Relaxed structures: R-3m RbLuO2(10-14) on P21/m ZrS3(001)

3 cells of RbLuO2(10-14) on 4 of ZrS3(001), with [20-2-1] along [010]; the film is strained by +1.8% and −3.4% in the plane and +1.1% along its normal. The learned potential PET-MAD placed the film on the substrate, for up to three pairs of terminations. DFT then relaxed up to 6 Å on each side of the interface, with the rest of the substrate held and the rest of the film rigid, and the same atoms of each slab alone.

The interface (24 Lu, 48 O, 24 Rb, 72 S and 24 Zr atoms), relaxed in r2SCAN+rVV10:
192
Lattice="7.2734 0 0 0 10.2858 0 0 0 60.48" pbc="T T F"
S 0.903 1.978 7.498
S 4.54 1.978 7.498
S 0.91 5.057 7.492
S 4.546 5.057 7.492
S 0.903 7.121 7.498
S 4.54 7.121 7.498
S 0.91 10.2 7.492
S 4.546 10.2 7.492
Zr 2.726 0.947 9.067
Zr 6.362 0.947 9.067
Zr 2.726 6.089 9.067
Zr 6.362 6.089 9.067
S 2.728 3.518 9.98
S 6.364 3.518 9.98
S 2.728 8.661 9.98
S 6.364 8.661 9.98
S 0.908 0.942 10.931
S 4.545 0.942 10.931
S 0.908 6.085 10.931
S 4.545 6.085 10.931
Zr 0.909 3.515 11.843
Zr 4.546 3.515 11.843
Zr 0.909 8.658 11.843
Zr 4.546 8.658 11.843
S 2.728 2.474 13.403
S 6.364 2.474 13.403
S 2.728 4.537 13.423
S 6.364 4.537 13.423
S 2.728 7.617 13.403
S 6.364 7.617 13.403
S 2.728 9.68 13.423
S 6.364 9.68 13.423
S 0.909 1.086 16.442
S 4.546 1.086 16.442
S 0.909 6.229 16.442
S 4.546 6.229 16.442
S 0.909 3.149 16.462
S 4.546 3.149 16.462
S 0.909 8.292 16.462
S 4.546 8.292 16.462
Zr 2.728 2.108 18.022
Zr 6.364 2.108 18.022
Zr 2.728 7.251 18.022
Zr 6.364 7.251 18.022
S 2.728 4.681 18.919
S 6.364 4.681 18.919
S 2.728 9.824 18.919
S 6.364 9.824 18.919
S 0.909 2.108 19.892
S 4.546 2.108 19.892
S 0.909 7.251 19.892
S 4.546 7.251 19.892
Zr 0.909 4.681 20.789
Zr 4.546 4.681 20.789
Zr 0.909 9.823 20.789
Zr 4.546 9.823 20.789
S 2.728 3.64 22.349
S 6.364 3.64 22.349
S 2.728 8.783 22.349
S 6.364 8.783 22.349
S 2.728 0.56 22.369
S 6.364 0.56 22.369
S 2.728 5.703 22.369
S 6.364 5.703 22.369
S 0.909 2.251 25.389
S 4.546 2.251 25.389
S 0.909 4.315 25.409
S 4.546 4.315 25.409
S 0.909 7.394 25.389
S 4.546 7.394 25.389
S 0.909 9.458 25.409
S 4.546 9.458 25.409
Zr 2.728 3.274 26.968
Zr 6.364 3.274 26.968
Zr 2.728 8.417 26.968
Zr 6.364 8.417 26.968
S 2.727 0.704 27.868
S 6.357 0.705 27.874
S 2.727 5.845 27.868
S 6.358 5.845 27.874
S 0.905 3.274 28.844
S 4.547 3.274 28.85
S 0.909 8.417 28.839
S 4.543 8.417 28.843
Zr 0.909 0.698 29.733
Zr 4.536 0.706 29.747
Zr 4.536 5.844 29.747
Zr 0.91 5.851 29.733
S 2.699 1.739 31.312
S 2.7 4.809 31.311
S 2.72 6.882 31.303
S 6.364 6.898 31.312
S 6.364 9.936 31.312
S 2.72 9.953 31.302
S 6.377 1.723 31.368
S 6.377 4.826 31.368
Rb 4.234 8.425 34.131
Rb 4.243 1.573 34.29
Rb 4.243 4.993 34.29
O 1.902 3.284 34.537
O 1.895 6.711 34.491
O 1.896 10.142 34.492
Lu 0.587 1.577 34.828
Lu 0.586 4.991 34.828
Lu 0.578 8.427 34.821
O 6.395 3.283 34.988
O 6.389 6.713 34.979
O 6.389 10.139 34.979
O 0.525 1.566 36.92
O 0.525 5.003 36.92
O 0.525 8.427 36.911
Rb 2.808 6.723 37.133
Rb 2.808 10.139 37.133
Rb 2.798 3.288 37.163
Lu 6.344 3.284 37.203
Lu 6.34 6.715 37.197
Lu 6.34 10.14 37.197
O 4.971 1.572 37.492
O 4.971 4.999 37.492
O 4.972 8.428 37.498
O 6.404 3.271 39.422
O 6.404 6.7 39.422
O 6.404 10.129 39.422
Rb 1.326 1.588 39.714
Lu 4.965 1.579 39.71
Rb 1.326 5.017 39.714
Lu 4.965 5.008 39.71
Rb 1.326 8.445 39.714
Lu 4.965 8.437 39.71
O 3.521 3.326 40.003
O 3.521 6.755 40.003
O 3.521 10.183 40.003
O 4.949 1.557 41.945
O 4.949 4.986 41.945
O 4.949 8.414 41.945
Lu 3.51 3.294 42.233
Rb 7.144 3.303 42.237
Lu 3.51 6.722 42.233
Rb 7.144 6.731 42.237
Lu 3.51 10.151 42.233
Rb 7.144 10.16 42.237
O 2.066 1.612 42.526
O 2.066 5.04 42.526
O 2.066 8.469 42.526
O 3.494 3.271 44.469
O 3.494 6.7 44.469
O 3.494 10.129 44.469
Lu 2.055 1.579 44.756
Rb 5.689 1.588 44.761
Lu 2.055 5.008 44.756
Rb 5.689 5.017 44.761
Lu 2.055 8.437 44.756
Rb 5.689 8.445 44.761
O 0.611 3.326 45.05
O 0.611 6.755 45.05
O 0.611 10.183 45.05
O 2.039 1.557 46.992
O 2.039 4.986 46.992
O 2.039 8.414 46.992
Lu 0.6 3.294 47.28
Rb 4.233 3.303 47.284
Lu 0.6 6.722 47.28
Rb 4.233 6.731 47.284
Lu 0.6 10.151 47.28
Rb 4.233 10.16 47.284
O 6.429 1.612 47.573
O 6.429 5.04 47.573
O 6.429 8.469 47.573
O 0.609 3.309 49.512
O 0.609 6.738 49.512
O 0.609 10.167 49.512
Lu 6.499 1.595 49.835
Lu 6.499 5.024 49.835
Lu 6.499 8.452 49.835
Rb 2.746 1.593 49.883
Rb 2.746 5.021 49.883
Rb 2.746 8.45 49.883
O 5.022 3.309 50.084
O 5.022 6.738 50.084
O 5.022 10.166 50.084
O 6.457 1.594 52.064
O 6.457 5.023 52.064
O 6.457 8.451 52.064
Lu 4.932 3.313 52.198
Lu 4.932 6.742 52.198
Lu 4.932 10.17 52.198
O 3.617 1.594 52.521
O 3.617 5.022 52.521
O 3.617 8.451 52.521
Rb 1.339 3.308 52.908
Rb 1.339 6.737 52.908
Rb 1.339 10.165 52.908

The strained slab of R-3m RbLuO2(10-14) alone (24 Lu, 48 O and 24 Rb atoms), relaxed in r2SCAN+rVV10:
96
Lattice="7.2734 0 0 0 10.2858 0 0 0 32" pbc="T T F"
Rb 4.248 1.564 6.721
Rb 4.248 4.992 6.724
Rb 4.247 8.421 6.71
O 1.943 3.279 7.036
O 1.943 6.708 7.035
O 1.943 10.136 7.035
Lu 0.632 1.565 7.361
Lu 0.632 4.994 7.361
Lu 0.631 8.422 7.361
O 6.421 3.279 7.48
O 6.421 6.707 7.479
O 6.42 10.136 7.479
O 0.541 1.565 9.443
O 0.542 4.994 9.443
O 0.541 8.422 9.443
Rb 2.824 3.282 9.671
Lu 6.355 3.279 9.704
Rb 2.825 6.712 9.669
Lu 6.355 6.708 9.703
Rb 2.825 10.139 9.669
Lu 6.355 10.136 9.703
O 4.987 1.566 10.003
O 4.987 4.994 10.003
O 4.987 8.423 10.004
O 6.421 3.266 11.932
O 6.421 6.694 11.932
O 6.421 10.123 11.932
Rb 1.342 1.583 12.224
Lu 4.982 1.574 12.219
Rb 1.342 5.011 12.224
Lu 4.982 5.002 12.219
Rb 1.342 8.44 12.224
Lu 4.982 8.431 12.219
O 3.537 3.321 12.513
O 3.537 6.749 12.513
O 3.537 10.178 12.513
O 4.965 1.551 14.455
O 4.965 4.98 14.455
O 4.965 8.409 14.455
Lu 3.526 3.288 14.743
Rb 7.16 3.297 14.747
Lu 3.526 6.717 14.743
Rb 7.16 6.726 14.747
Lu 3.526 10.145 14.743
Rb 7.16 10.154 14.747
O 2.082 1.606 15.036
O 2.082 5.035 15.036
O 2.082 8.463 15.036
O 3.51 3.266 16.979
O 3.51 6.694 16.979
O 3.51 10.123 16.979
Lu 2.071 1.574 17.266
Rb 5.705 1.583 17.271
Lu 2.071 5.002 17.266
Rb 5.705 5.011 17.271
Lu 2.071 8.431 17.266
Rb 5.705 8.44 17.271
O 0.627 3.321 17.56
O 0.627 6.749 17.56
O 0.627 10.178 17.56
O 2.055 1.551 19.502
O 2.055 4.98 19.502
O 2.055 8.409 19.502
Lu 0.616 3.288 19.79
Rb 4.25 3.297 19.794
Lu 0.616 6.717 19.79
Rb 4.25 6.726 19.794
Lu 0.616 10.145 19.79
Rb 4.25 10.154 19.794
O 6.445 1.606 20.083
O 6.445 5.035 20.083
O 6.445 8.463 20.083
O 0.625 3.304 22.022
O 0.625 6.732 22.022
O 0.625 10.161 22.022
Lu 6.515 1.589 22.345
Lu 6.515 5.018 22.345
Lu 6.515 8.447 22.345
Rb 2.762 1.587 22.393
Rb 2.762 5.016 22.393
Rb 2.762 8.444 22.393
O 5.038 3.304 22.594
O 5.038 6.732 22.594
O 5.038 10.161 22.594
O 6.473 1.589 24.573
O 6.473 5.017 24.573
O 6.473 8.446 24.573
Lu 4.948 3.308 24.708
Lu 4.948 6.736 24.708
Lu 4.948 10.165 24.708
O 3.633 1.588 25.031
O 3.633 5.017 25.031
O 3.633 8.445 25.031
Rb 1.355 3.303 25.418
Rb 1.355 6.731 25.418
Rb 1.355 10.16 25.418
